Relaxed structures from a DFT study of In on Bi's site in free-standing monolayer BiOCl

They can include metastable forms and reference structures, such as a clean host or a free molecule. Learned potentials proposed many of the starting structures, and made any amorphous part.

A slab (Bi49Cl50InO50, charge +2), relaxed in HSE06:
150
Lattice="19.2772 0 0 0 19.2772 0 0 0 21" pbc="T T F"
Cl 15.451 3.812 7.747
Cl 3.864 0.012 7.794
Cl 7.723 0.006 7.82
Cl 3.828 3.823 7.825
Cl 7.701 3.85 7.821
Cl 11.558 3.823 7.814
Cl 19.221 3.902 7.778
Cl 3.846 7.683 7.836
Cl 7.704 7.697 7.821
Cl 11.559 7.724 7.825
Cl 15.42 7.747 7.804
Cl 19.268 7.714 7.826
Cl 3.866 11.555 7.806
Cl 7.74 11.573 7.812
Cl 11.605 11.62 7.828
Cl 15.423 11.598 7.817
Cl 19.259 11.567 7.807
Cl 3.891 15.389 7.803
Cl 7.745 15.415 7.811
Cl 19.175 15.48 7.759
Cl 15.547 15.561 7.804
Cl 0.099 19.24 7.798
Cl 15.497 0.054 7.87
Cl 11.637 15.478 7.853
Cl 11.598 19.27 7.851
Bi 17.198 2.14 9.026
Bi 17.41 17.156 9.108
Bi 1.992 1.84 9.152
Bi 5.803 1.929 9.175
Bi 9.626 1.943 9.187
Bi 13.435 1.959 9.22
Bi 1.886 5.72 9.216
Bi 5.778 5.787 9.186
Bi 9.622 5.796 9.191
Bi 13.474 5.814 9.223
Bi 17.338 5.873 9.197
Bi 1.932 9.6 9.189
Bi 5.785 9.625 9.188
Bi 9.644 9.639 9.199
Bi 13.491 9.648 9.198
Bi 17.342 9.636 9.195
Bi 1.983 13.446 9.176
Bi 17.362 13.406 9.179
Bi 5.813 13.47 9.157
Bi 9.645 13.494 9.188
Bi 13.486 13.485 9.214
Bi 5.807 17.314 9.166
Bi 9.669 17.348 9.188
Bi 1.915 17.371 9.169
Bi 13.546 17.405 9.254
O 3.858 1.905 10.449
O 15.449 1.925 10.442
O 19.244 2.007 10.363
O 13.452 3.854 10.436
O 17.305 3.892 10.429
O 15.405 5.844 10.434
O 1.947 11.561 10.441
O 5.796 11.554 10.443
O 0.01 13.476 10.427
O 3.877 13.473 10.428
O 7.73 13.492 10.441
O 1.947 15.38 10.443
O 5.8 15.4 10.431
O 17.365 15.402 10.419
O 3.887 17.33 10.446
O 7.715 17.336 10.445
O 5.792 19.266 10.435
O 13.486 0.028 10.543
O 7.707 1.931 10.453
O 11.544 1.919 10.476
O 1.866 3.792 10.473
O 5.764 3.85 10.462
O 9.638 3.863 10.457
O 3.833 5.74 10.465
O 7.702 5.78 10.451
O 11.557 5.796 10.465
O 19.248 5.785 10.479
O 1.923 7.694 10.462
O 5.77 7.695 10.455
O 9.632 7.715 10.456
O 13.467 7.727 10.461
O 17.353 7.738 10.467
O 0.012 9.638 10.456
O 3.859 9.621 10.455
O 7.716 9.635 10.453
O 15.41 9.647 10.456
O 11.563 9.658 10.467
O 9.658 11.583 10.455
O 13.496 11.589 10.457
O 17.351 11.56 10.46
O 11.603 13.535 10.465
O 15.437 13.51 10.472
O 9.666 15.427 10.467
O 13.574 15.484 10.485
O 0.037 17.293 10.456
O 11.585 17.367 10.478
O 15.553 17.475 10.509
O 1.976 19.236 10.452
O 9.631 19.273 10.461
O 18.379 0.906 10.703
Bi 11.476 0.014 11.746
Bi 3.867 3.865 11.68
Bi 7.705 3.853 11.724
Bi 11.55 3.893 11.708
Bi 0.01 7.727 11.732
Bi 3.851 7.707 11.716
Bi 7.708 7.708 11.714
Bi 11.553 7.728 11.739
Bi 15.398 7.714 11.721
Bi 0.024 11.542 11.722
Bi 3.876 11.546 11.71
Bi 7.714 11.567 11.707
Bi 11.565 11.561 11.728
Bi 15.424 11.563 11.74
Bi 0.065 15.337 11.672
Bi 3.896 15.385 11.672
Bi 7.717 15.419 11.709
Bi 11.549 15.422 11.717
Bi 15.439 15.4 11.695
Bi 3.932 19.239 11.677
Bi 7.702 19.266 11.713
Bi 15.46 3.851 11.764
Bi 19.211 3.889 11.77
Bi 15.241 0.063 11.863
In 0.343 18.927 11.913
Cl 1.438 1.529 13.146
Cl 5.783 1.911 13.091
Cl 9.621 1.916 13.104
Cl 13.534 1.886 13.135
Cl 1.873 5.731 13.105
Cl 5.748 5.743 13.085
Cl 9.627 5.785 13.093
Cl 13.461 5.822 13.097
Cl 17.318 5.808 13.083
Cl 1.933 9.638 13.094
Cl 5.776 9.628 13.084
Cl 9.643 9.658 13.093
Cl 13.479 9.672 13.099
Cl 17.361 9.666 13.093
Cl 1.931 13.48 13.085
Cl 5.792 13.488 13.076
Cl 9.677 13.53 13.088
Cl 17.358 13.495 13.086
Cl 13.566 13.559 13.094
Cl 5.799 17.339 13.089
Cl 9.646 17.348 13.108
Cl 17.704 17.86 13.092
Cl 1.921 17.329 13.153
Cl 13.654 17.501 13.175
Cl 17.129 2.267 13.253

A slab (Bi49Cl50InO50), relaxed in HSE06:
150
Lattice="19.2772 0 0 0 19.2772 0 0 0 21" pbc="T T F"
Cl 0 0.002 7.822
Cl 15.394 0.012 7.833
Cl 3.886 3.884 7.838
Cl 7.733 3.858 7.846
Cl 19.267 3.885 7.833
Cl 3.86 7.731 7.845
Cl 15.419 11.548 7.846
Cl 0.011 15.395 7.834
Cl 11.548 15.421 7.846
Cl 15.393 15.394 7.839
Cl 3.885 19.267 7.833
Cl 11.57 0.009 7.858
Cl 15.429 3.849 7.865
Cl 11.586 3.854 7.869
Cl 7.724 7.723 7.852
Cl 11.578 7.7 7.856
Cl 15.422 7.693 7.869
Cl 19.269 7.709 7.857
Cl 0.009 11.57 7.857
Cl 3.856 11.587 7.868
Cl 7.7 11.58 7.856
Cl 11.555 11.556 7.852
Cl 3.848 15.431 7.865
Cl 7.693 15.424 7.868
Cl 7.71 19.269 7.857
Bi 1.917 1.916 9.217
Bi 5.795 1.94 9.238
Bi 17.35 1.927 9.246
Bi 1.941 5.794 9.238
Bi 5.786 5.786 9.239
Bi 13.491 13.49 9.24
Bi 17.337 13.481 9.238
Bi 1.927 17.348 9.246
Bi 13.483 17.336 9.238
Bi 17.36 17.359 9.219
Bi 9.647 1.924 9.258
Bi 13.513 1.904 9.262
Bi 9.643 5.781 9.254
Bi 13.49 5.787 9.252
Bi 17.374 5.763 9.262
Bi 1.923 9.646 9.257
Bi 5.781 9.644 9.253
Bi 9.638 9.639 9.254
Bi 13.496 9.633 9.254
Bi 17.354 9.629 9.258
Bi 1.904 13.512 9.261
Bi 5.787 13.49 9.252
Bi 9.634 13.496 9.254
Bi 5.763 17.373 9.261
Bi 9.63 17.354 9.258
O 1.929 0.027 10.467
O 5.774 0.011 10.51
O 9.639 0 10.515
O 0.028 1.928 10.467
O 3.864 1.938 10.488
O 7.714 1.927 10.506
O 11.574 1.925 10.517
O 15.447 1.917 10.525
O 17.361 3.83 10.525
O 1.939 3.864 10.489
O 5.805 3.863 10.486
O 9.645 3.853 10.512
O 13.515 3.852 10.528
O 0.012 5.774 10.51
O 3.864 5.804 10.486
O 7.72 5.79 10.507
O 11.573 5.777 10.514
O 15.425 5.762 10.529
O 1.927 7.713 10.506
O 5.79 7.72 10.507
O 9.645 7.712 10.511
O 13.501 7.705 10.515
O 17.353 7.703 10.517
O 0 9.638 10.515
O 3.853 9.644 10.512
O 7.712 9.645 10.511
O 11.566 9.633 10.511
O 15.425 9.633 10.512
O 1.925 11.574 10.517
O 5.777 11.573 10.514
O 9.633 11.566 10.511
O 13.488 11.557 10.507
O 17.351 11.563 10.506
O 3.852 13.515 10.528
O 7.705 13.501 10.514
O 11.558 13.488 10.507
O 15.415 13.473 10.487
O 19.266 13.503 10.51
O 1.917 15.447 10.524
O 5.762 15.426 10.528
O 9.633 15.425 10.512
O 13.474 15.414 10.487
O 17.339 15.413 10.489
O 15.414 17.339 10.489
O 19.25 17.349 10.468
O 3.83 17.361 10.524
O 7.703 17.353 10.516
O 11.565 17.351 10.506
O 17.349 19.249 10.467
O 13.504 19.266 10.51
In 0.001 -0.001 11.575
Bi 3.817 0.05 11.745
Bi 0.051 3.817 11.745
Bi 15.394 3.883 11.746
Bi 3.883 15.393 11.746
Bi 19.227 15.458 11.746
Bi 15.46 19.226 11.745
Bi 7.7 0.004 11.769
Bi 11.56 3.845 11.779
Bi 3.854 3.853 11.765
Bi 7.707 3.86 11.759
Bi 0.004 7.699 11.77
Bi 3.86 7.706 11.759
Bi 7.71 7.711 11.765
Bi 11.566 7.711 11.767
Bi 15.432 7.717 11.779
Bi 3.845 11.559 11.778
Bi 7.711 11.567 11.767
Bi 11.566 11.566 11.765
Bi 15.418 11.569 11.759
Bi 19.274 11.575 11.769
Bi 7.717 15.432 11.778
Bi 11.571 15.417 11.759
Bi 15.424 15.423 11.766
Bi 11.577 19.273 11.77
Cl 2.044 2.043 13.129
Cl 17.232 17.233 13.13
Cl 17.877 1.401 13.176
Cl 5.783 1.945 13.153
Cl 9.647 1.93 13.165
Cl 13.503 1.918 13.172
Cl 1.947 5.782 13.153
Cl 5.797 5.795 13.16
Cl 9.65 5.78 13.166
Cl 13.519 5.759 13.171
Cl 17.36 5.776 13.173
Cl 1.932 9.647 13.166
Cl 9.639 9.641 13.166
Cl 13.497 9.629 13.166
Cl 17.347 9.632 13.166
Cl 5.781 9.65 13.166
Cl 1.918 13.504 13.173
Cl 5.759 13.521 13.171
Cl 9.629 13.499 13.166
Cl 13.482 13.483 13.16
Cl 17.333 13.497 13.153
Cl 9.632 17.347 13.165
Cl 13.496 17.334 13.152
Cl 5.776 17.361 13.172
Cl 1.4 17.876 13.178

A slab (Bi49Cl50InO50, charge -1, net moment 1 μB), relaxed in HSE06:
150
Lattice="19.2772 0 0 0 19.2772 0 0 0 21" pbc="T T F"
Cl 0 -0.001 7.835
Cl 3.882 0 7.826
Cl 7.711 0 7.841
Cl 11.566 0.001 7.841
Cl 15.395 0 7.826
Cl 0 3.881 7.825
Cl 3.87 3.869 7.84
Cl 7.713 3.851 7.836
Cl 11.564 3.852 7.836
Cl 15.407 3.869 7.84
Cl 0 7.71 7.841
Cl 3.851 7.713 7.836
Cl 7.712 7.712 7.83
Cl 11.565 7.712 7.831
Cl 15.426 7.713 7.835
Cl 0 11.566 7.841
Cl 3.851 11.563 7.835
Cl 7.713 11.564 7.83
Cl 11.565 11.564 7.83
Cl 15.426 11.564 7.836
Cl 0 15.395 7.826
Cl 3.87 15.407 7.841
Cl 7.714 15.426 7.835
Cl 11.564 15.426 7.835
Cl 15.407 15.407 7.84
Bi 5.778 5.777 9.249
Bi 9.639 5.785 9.247
Bi 13.501 5.777 9.249
Bi 5.785 9.639 9.246
Bi 9.639 9.639 9.242
Bi 13.493 9.639 9.247
Bi 5.777 13.501 9.249
Bi 9.639 13.493 9.246
Bi 13.501 13.501 9.249
Bi 1.913 1.914 9.269
Bi 5.775 1.925 9.254
Bi 9.639 1.927 9.251
Bi 13.504 1.925 9.254
Bi 17.364 1.914 9.269
Bi 1.926 5.775 9.254
Bi 17.353 5.775 9.254
Bi 1.928 9.639 9.251
Bi 17.35 9.639 9.251
Bi 1.925 13.504 9.254
Bi 17.353 13.504 9.254
Bi 9.639 17.35 9.251
Bi 1.913 17.365 9.27
Bi 5.774 17.353 9.254
Bi 13.504 17.352 9.254
Bi 17.365 17.365 9.27
O 1.961 0 10.489
O 5.777 0 10.509
O 9.639 0 10.508
O 13.501 0 10.509
O 17.317 0 10.49
O 3.861 1.938 10.515
O 7.712 1.925 10.507
O 11.566 1.925 10.507
O 15.417 1.938 10.514
O 0 1.961 10.489
O 1.938 3.861 10.514
O 5.794 3.86 10.502
O 9.639 3.855 10.5
O 13.484 3.86 10.502
O 17.34 3.861 10.514
O 0 5.777 10.509
O 3.86 5.794 10.502
O 7.715 5.787 10.502
O 11.563 5.787 10.502
O 15.418 5.794 10.502
O 1.925 7.712 10.507
O 5.787 7.715 10.502
O 9.639 7.713 10.497
O 13.491 7.715 10.502
O 17.352 7.712 10.506
O 0 9.639 10.508
O 3.854 9.639 10.5
O 7.713 9.638 10.496
O 11.565 9.638 10.496
O 15.423 9.639 10.5
O 1.925 11.566 10.507
O 5.787 11.562 10.502
O 9.639 11.564 10.496
O 13.491 11.562 10.502
O 17.352 11.566 10.507
O 0 13.501 10.51
O 3.86 13.483 10.502
O 7.715 13.49 10.502
O 11.562 13.49 10.502
O 15.417 13.483 10.502
O 1.938 15.417 10.515
O 5.794 15.417 10.502
O 9.639 15.423 10.5
O 13.483 15.417 10.502
O 17.339 15.417 10.515
O 0 17.316 10.49
O 3.861 17.339 10.515
O 15.417 17.339 10.515
O 7.712 17.352 10.507
O 11.566 17.352 10.507
In 0 0.003 11.723
Bi 3.818 0.001 11.765
Bi 7.705 0 11.761
Bi 11.573 -0.001 11.761
Bi 15.46 0.001 11.765
Bi 0.001 3.819 11.764
Bi 3.847 3.847 11.778
Bi 15.431 3.847 11.778
Bi 7.708 3.855 11.758
Bi 11.571 3.854 11.758
Bi 0.001 7.706 11.761
Bi 3.855 7.708 11.758
Bi 7.711 7.71 11.757
Bi 11.567 7.71 11.757
Bi 15.423 7.708 11.758
Bi 0 11.573 11.761
Bi 3.855 11.571 11.758
Bi 7.711 11.567 11.757
Bi 11.567 11.567 11.757
Bi 15.422 11.571 11.758
Bi 3.847 15.432 11.779
Bi 7.707 15.423 11.758
Bi 11.571 15.422 11.758
Bi 15.432 15.431 11.779
Bi 0.001 15.461 11.765
Cl 5.802 1.947 13.174
Cl 9.638 1.93 13.172
Cl 13.474 1.947 13.174
Cl 2 1.999 13.165
Cl 17.278 1.999 13.166
Cl 1.947 5.802 13.174
Cl 5.802 5.803 13.174
Cl 9.639 5.794 13.171
Cl 13.475 5.802 13.175
Cl 17.33 5.802 13.174
Cl 1.929 9.638 13.172
Cl 5.793 9.638 13.171
Cl 9.639 9.638 13.169
Cl 13.484 9.638 13.171
Cl 17.348 9.638 13.172
Cl 1.948 13.474 13.174
Cl 5.803 13.474 13.174
Cl 9.639 13.483 13.171
Cl 13.474 13.474 13.174
Cl 17.329 13.474 13.174
Cl 2.001 17.274 13.167
Cl 5.803 17.329 13.174
Cl 9.639 17.348 13.172
Cl 13.474 17.33 13.174
Cl 17.275 17.275 13.167

A slab (Bi49Cl50InO50, charge -1, net moment 1 μB), relaxed in HSE06:
150
Lattice="19.2772 0 0 0 19.2772 0 0 0 21" pbc="T T F"
Cl 15.392 0.006 7.823
Cl 3.882 3.883 7.828
Cl 7.732 3.86 7.837
Cl 19.268 3.884 7.822
Cl 3.858 7.73 7.837
Cl 7.722 7.722 7.845
Cl 11.579 7.698 7.849
Cl 19.269 7.708 7.849
Cl 15.418 11.544 7.839
Cl 0.009 11.568 7.85
Cl 7.698 11.579 7.85
Cl 11.554 11.554 7.845
Cl 0.008 15.391 7.823
Cl 11.545 15.418 7.839
Cl 15.392 15.393 7.83
Cl 0 19.274 7.807
Cl 3.886 19.269 7.822
Cl 7.709 19.27 7.849
Cl 11.568 0.008 7.85
Cl 15.428 3.849 7.856
Cl 11.586 3.854 7.86
Cl 15.424 7.691 7.86
Cl 3.853 11.586 7.86
Cl 3.85 15.427 7.856
Cl 7.692 15.422 7.86
Bi 1.917 1.92 9.22
Bi 5.794 1.938 9.244
Bi 1.94 5.795 9.243
Bi 5.787 5.786 9.246
Bi 13.492 13.492 9.247
Bi 17.34 13.486 9.245
Bi 13.485 17.339 9.245
Bi 17.361 17.363 9.221
Bi 9.648 1.923 9.265
Bi 13.514 1.906 9.269
Bi 17.352 1.929 9.251
Bi 9.644 5.78 9.26
Bi 13.492 5.786 9.26
Bi 17.373 5.766 9.268
Bi 1.923 9.649 9.265
Bi 5.78 9.643 9.261
Bi 9.639 9.638 9.261
Bi 13.498 9.634 9.26
Bi 17.355 9.631 9.265
Bi 1.907 13.514 9.269
Bi 5.786 13.492 9.259
Bi 9.634 13.498 9.261
Bi 1.927 17.353 9.251
Bi 5.764 17.373 9.268
Bi 9.63 17.355 9.265
O 1.926 0.027 10.468
O 5.773 0.012 10.514
O 9.638 0.001 10.52
O 0.028 1.927 10.468
O 3.862 1.937 10.491
O 7.713 1.927 10.51
O 11.575 1.925 10.521
O 15.45 1.915 10.528
O 13.517 3.85 10.533
O 17.363 3.828 10.527
O 1.938 3.863 10.491
O 5.801 3.862 10.491
O 9.645 3.852 10.517
O 0.012 5.772 10.515
O 3.862 5.802 10.491
O 7.719 5.788 10.511
O 11.574 5.775 10.519
O 15.428 5.76 10.533
O 1.926 7.713 10.51
O 5.788 7.718 10.51
O 9.645 7.71 10.515
O 13.503 7.703 10.519
O 17.354 7.702 10.521
O 0.001 9.639 10.521
O 3.852 9.644 10.517
O 7.71 9.644 10.515
O 11.566 9.632 10.515
O 15.425 9.633 10.517
O 1.925 11.575 10.522
O 5.775 11.573 10.519
O 9.632 11.566 10.515
O 13.489 11.558 10.511
O 17.352 11.564 10.511
O 3.85 13.517 10.533
O 7.704 13.502 10.519
O 11.558 13.488 10.511
O 15.415 13.475 10.491
O 19.267 13.506 10.515
O 1.916 15.45 10.528
O 5.761 15.427 10.533
O 9.633 15.425 10.517
O 13.475 15.415 10.491
O 17.34 15.415 10.492
O 15.415 17.34 10.492
O 3.829 17.363 10.527
O 7.702 17.353 10.521
O 11.564 17.351 10.511
O 19.251 17.351 10.469
O 17.352 19.25 10.469
O 13.505 19.266 10.515
In 0.002 0.002 11.572
Bi 3.817 0.052 11.746
Bi 0.053 3.82 11.746
Bi 15.399 3.881 11.748
Bi 3.881 15.398 11.748
Bi 19.23 15.463 11.747
Bi 15.46 19.228 11.746
Bi 7.7 0.004 11.771
Bi 11.561 3.846 11.78
Bi 3.856 3.855 11.764
Bi 7.707 3.859 11.761
Bi 0.005 7.701 11.772
Bi 3.859 7.707 11.761
Bi 7.711 7.711 11.766
Bi 11.567 7.71 11.768
Bi 15.431 7.718 11.78
Bi 3.846 11.56 11.78
Bi 7.711 11.567 11.768
Bi 11.567 11.567 11.766
Bi 15.419 11.572 11.761
Bi 19.273 11.579 11.772
Bi 7.718 15.431 11.78
Bi 11.572 15.419 11.76
Bi 15.426 15.424 11.765
Bi 11.578 19.273 11.772
Cl 17.876 1.396 13.188
Cl 5.782 1.946 13.169
Cl 9.646 1.931 13.183
Cl 13.507 1.913 13.192
Cl 2.046 2.043 13.152
Cl 1.944 5.781 13.17
Cl 5.795 5.794 13.176
Cl 9.649 5.779 13.182
Cl 13.521 5.756 13.187
Cl 17.363 5.768 13.192
Cl 1.931 9.644 13.183
Cl 5.779 9.648 13.182
Cl 9.638 9.638 13.181
Cl 13.498 9.627 13.182
Cl 17.346 9.63 13.182
Cl 1.914 13.507 13.193
Cl 5.756 13.521 13.187
Cl 9.627 13.496 13.182
Cl 13.48 13.479 13.175
Cl 17.329 13.493 13.169
Cl 17.229 17.227 13.153
Cl 9.63 17.347 13.183
Cl 13.493 17.333 13.169
Cl 5.77 17.362 13.192
Cl 1.396 17.875 13.187

A slab (Bi49Cl50InO50), relaxed in HSE06:
150
Lattice="19.2772 0 0 0 19.2772 0 0 0 21" pbc="T T F"
Cl 15.513 3.832 7.732
Cl 3.886 0.012 7.828
Cl 7.714 0.002 7.842
Cl 11.561 0.012 7.822
Cl 3.858 3.845 7.843
Cl 7.691 3.845 7.834
Cl 11.54 3.852 7.809
Cl 19.245 3.913 7.777
Cl 0.002 7.731 7.844
Cl 7.683 7.689 7.829
Cl 11.556 7.718 7.82
Cl 15.446 7.748 7.811
Cl 7.691 11.544 7.83
Cl 11.544 11.546 7.824
Cl 3.865 11.556 7.841
Cl 7.708 15.429 7.839
Cl 11.552 15.38 7.843
Cl 15.475 19.275 7.828
Cl 3.849 7.689 7.852
Cl 0.007 11.586 7.862
Cl 15.43 11.578 7.854
Cl 0.076 15.345 7.879
Cl 15.355 15.318 7.861
Cl 3.877 15.404 7.855
Cl 0.044 19.257 7.871
Bi 17.257 2.18 9.063
Bi 2.044 1.862 9.22
Bi 5.833 1.929 9.235
Bi 9.658 1.915 9.237
Bi 13.457 1.896 9.223
Bi 5.795 5.793 9.229
Bi 9.643 5.773 9.228
Bi 13.474 5.804 9.24
Bi 17.342 5.904 9.223
Bi 1.928 9.648 9.243
Bi 5.778 9.632 9.233
Bi 9.626 9.63 9.229
Bi 13.482 9.651 9.228
Bi 17.347 9.714 9.229
Bi 1.922 13.511 9.225
Bi 5.79 13.471 9.232
Bi 9.634 13.48 9.243
Bi 13.465 13.478 9.217
Bi 5.798 17.323 9.235
Bi 1.914 5.755 9.257
Bi 17.333 13.621 9.253
Bi 1.895 17.349 9.263
Bi 9.641 17.345 9.254
Bi 13.483 17.308 9.256
Bi 17.314 17.621 9.43
O 15.459 1.98 10.41
O 0.109 2.106 10.442
O 13.468 3.864 10.444
O 15.418 5.839 10.449
O 13.528 0.007 10.453
O 3.882 1.928 10.511
O 7.725 1.927 10.497
O 11.58 1.919 10.48
O 1.915 3.845 10.517
O 5.782 3.858 10.505
O 9.642 3.855 10.479
O 17.345 3.895 10.456
O 3.853 5.762 10.508
O 7.71 5.778 10.487
O 11.569 5.808 10.471
O 19.267 5.805 10.51
O 1.927 7.71 10.503
O 5.768 7.696 10.496
O 9.627 7.706 10.49
O 13.48 7.724 10.479
O 17.36 7.75 10.494
O 3.854 9.631 10.503
O 7.696 9.617 10.492
O 11.553 9.636 10.479
O 0.006 9.658 10.501
O 15.419 9.652 10.485
O 9.612 11.537 10.493
O 1.935 11.567 10.506
O 5.784 11.551 10.491
O 13.486 11.553 10.503
O 17.347 11.591 10.507
O 0.011 13.514 10.516
O 3.885 13.489 10.505
O 7.71 13.48 10.505
O 11.522 13.452 10.501
O 15.4 13.51 10.511
O 13.431 15.344 10.52
O 1.949 15.402 10.525
O 5.8 15.41 10.496
O 9.63 15.417 10.494
O 15.283 17.2 10.539
O 3.89 17.335 10.516
O 7.721 17.345 10.498
O 11.584 17.334 10.512
O 2.006 19.269 10.516
O 5.805 19.272 10.491
O 9.661 19.268 10.501
O 17.349 15.444 10.604
O 0.078 17.338 10.588
O 18.483 1.015 10.731
Bi 15.699 19.272 11.591
Bi 11.606 3.843 11.745
Bi 3.894 3.89 11.727
Bi 11.555 7.713 11.746
Bi 15.408 7.71 11.734
Bi 11.554 11.554 11.75
Bi 3.89 15.386 11.744
Bi 3.964 19.246 11.738
Bi 15.425 3.83 11.771
Bi 7.746 3.855 11.757
Bi 19.237 3.946 11.799
Bi 3.856 7.726 11.757
Bi 7.713 7.704 11.751
Bi 0.006 7.757 11.758
Bi 7.705 11.549 11.754
Bi 15.424 11.546 11.754
Bi 3.847 11.568 11.757
Bi 19.269 11.58 11.762
Bi 0.003 15.378 11.758
Bi 7.721 15.407 11.759
Bi 11.548 15.4 11.79
Bi 15.338 15.353 11.76
Bi 7.777 19.269 11.765
Bi 11.676 19.253 11.761
In 0.383 18.985 11.989
Cl 9.64 1.933 13.137
Cl 13.436 2.04 13.109
Cl 9.625 5.788 13.144
Cl 13.472 5.81 13.132
Cl 17.324 5.819 13.137
Cl 13.49 9.633 13.148
Cl 5.799 1.928 13.162
Cl 17.117 2.198 13.245
Cl 1.898 5.761 13.18
Cl 5.76 5.754 13.153
Cl 1.931 9.629 13.166
Cl 5.767 9.61 13.157
Cl 9.614 9.614 13.154
Cl 17.351 9.655 13.155
Cl 1.959 13.469 13.175
Cl 5.79 13.488 13.163
Cl 9.608 13.469 13.167
Cl 13.448 13.465 13.176
Cl 17.368 13.458 13.199
Cl 13.377 17.277 13.181
Cl 5.812 17.351 13.165
Cl 9.627 17.355 13.152
Cl 1.464 1.564 13.254
Cl 1.97 17.382 13.253
Cl 17.782 17.893 13.268

A slab (Bi49Cl50InO50, charge -2), relaxed in HSE06:
150
Lattice="19.2772 0 0 0 19.2772 0 0 0 21" pbc="T T F"
Cl 7.716 7.716 7.741
Cl 11.561 7.716 7.741
Cl 7.716 11.561 7.742
Cl 11.562 11.561 7.742
Cl 0.001 0.001 7.849
Cl 3.912 0 7.779
Cl 7.713 -0.001 7.786
Cl 11.564 -0.001 7.786
Cl 15.366 0 7.779
Cl 7.718 3.849 7.761
Cl 11.559 3.849 7.761
Cl 0 3.91 7.779
Cl 3.883 3.882 7.798
Cl 15.395 3.882 7.798
Cl 0 7.712 7.785
Cl 3.849 7.718 7.761
Cl 15.429 7.718 7.761
Cl 0 11.564 7.786
Cl 3.849 11.559 7.762
Cl 15.428 11.559 7.762
Cl 0 15.365 7.779
Cl 3.882 15.394 7.799
Cl 7.719 15.428 7.762
Cl 11.559 15.428 7.762
Cl 15.395 15.394 7.8
Bi 5.759 1.932 9.218
Bi 9.639 1.924 9.195
Bi 13.519 1.932 9.218
Bi 1.933 5.759 9.218
Bi 5.778 5.778 9.191
Bi 9.639 5.787 9.181
Bi 13.5 5.778 9.191
Bi 17.346 5.759 9.218
Bi 1.925 9.64 9.196
Bi 5.787 9.64 9.181
Bi 9.639 9.64 9.168
Bi 13.491 9.64 9.181
Bi 17.353 9.64 9.196
Bi 1.933 13.519 9.219
Bi 5.778 13.501 9.193
Bi 9.639 13.492 9.182
Bi 13.501 13.501 9.193
Bi 17.346 13.52 9.219
Bi 5.759 17.346 9.219
Bi 13.52 17.345 9.219
Bi 9.639 17.353 9.196
Bi 1.882 1.881 9.312
Bi 17.396 1.881 9.312
Bi 1.882 17.396 9.314
Bi 17.396 17.396 9.314
O 5.817 3.875 10.445
O 9.639 3.856 10.432
O 13.461 3.875 10.445
O 3.875 5.817 10.445
O 7.725 5.797 10.439
O 11.553 5.797 10.439
O 15.403 5.817 10.445
O 5.797 7.725 10.439
O 9.639 7.719 10.423
O 13.481 7.725 10.439
O 3.856 9.639 10.433
O 7.719 9.639 10.423
O 11.559 9.639 10.423
O 15.422 9.639 10.433
O 5.797 11.553 10.44
O 9.639 11.56 10.424
O 13.481 11.554 10.44
O 3.875 13.461 10.447
O 7.725 13.481 10.44
O 11.554 13.481 10.44
O 15.403 13.461 10.447
O 5.817 15.403 10.447
O 9.639 15.422 10.434
O 13.461 15.403 10.447
O 2.052 0.001 10.472
O 5.769 0 10.474
O 9.639 0 10.457
O 13.509 0 10.474
O 17.226 0.001 10.472
O 7.714 1.922 10.456
O 11.564 1.922 10.456
O 3.886 1.962 10.521
O 15.392 1.962 10.52
O 0.001 2.051 10.472
O 1.962 3.885 10.521
O 17.316 3.885 10.521
O 0 5.768 10.473
O 1.923 7.714 10.456
O 17.355 7.714 10.456
O 0 9.639 10.457
O 1.923 11.564 10.457
O 17.355 11.564 10.457
O 0 13.509 10.475
O 1.962 15.392 10.522
O 17.316 15.393 10.522
O 0.001 17.226 10.472
O 3.885 17.316 10.522
O 15.393 17.316 10.522
O 7.714 17.355 10.457
O 11.564 17.355 10.457
Bi 3.843 0 11.734
Bi 7.712 0 11.712
Bi 11.567 0 11.712
Bi 15.434 0 11.734
Bi 0.001 3.843 11.733
Bi 7.712 3.86 11.697
Bi 11.566 3.86 11.697
Bi 0.001 7.712 11.712
Bi 3.86 7.712 11.697
Bi 7.715 7.715 11.689
Bi 11.563 7.715 11.689
Bi 15.418 7.712 11.697
Bi 0.001 11.567 11.713
Bi 3.86 11.566 11.698
Bi 7.715 11.563 11.69
Bi 11.563 11.563 11.69
Bi 15.419 11.567 11.698
Bi 0.001 15.434 11.735
Bi 7.712 15.418 11.698
Bi 11.567 15.418 11.698
Bi 3.861 3.861 11.765
Bi 15.417 3.861 11.765
Bi 3.861 15.417 11.767
Bi 15.417 15.417 11.767
In 0 0.002 12.449
Cl 9.639 1.925 13.132
Cl 5.833 5.832 13.141
Cl 9.639 5.804 13.126
Cl 13.445 5.832 13.141
Cl 1.924 9.637 13.132
Cl 5.805 9.638 13.126
Cl 9.639 9.638 13.123
Cl 13.473 9.638 13.126
Cl 17.354 9.638 13.132
Cl 5.832 13.444 13.142
Cl 13.446 13.445 13.142
Cl 9.639 13.472 13.127
Cl 9.639 17.354 13.132
Cl 5.854 1.972 13.155
Cl 13.423 1.971 13.155
Cl 1.972 5.853 13.155
Cl 17.306 5.853 13.155
Cl 1.972 13.423 13.156
Cl 17.306 13.423 13.156
Cl 5.854 17.306 13.156
Cl 13.424 17.306 13.156
Cl 2.143 2.141 13.256
Cl 17.134 2.141 13.257
Cl 2.143 17.132 13.259
Cl 17.135 17.133 13.259
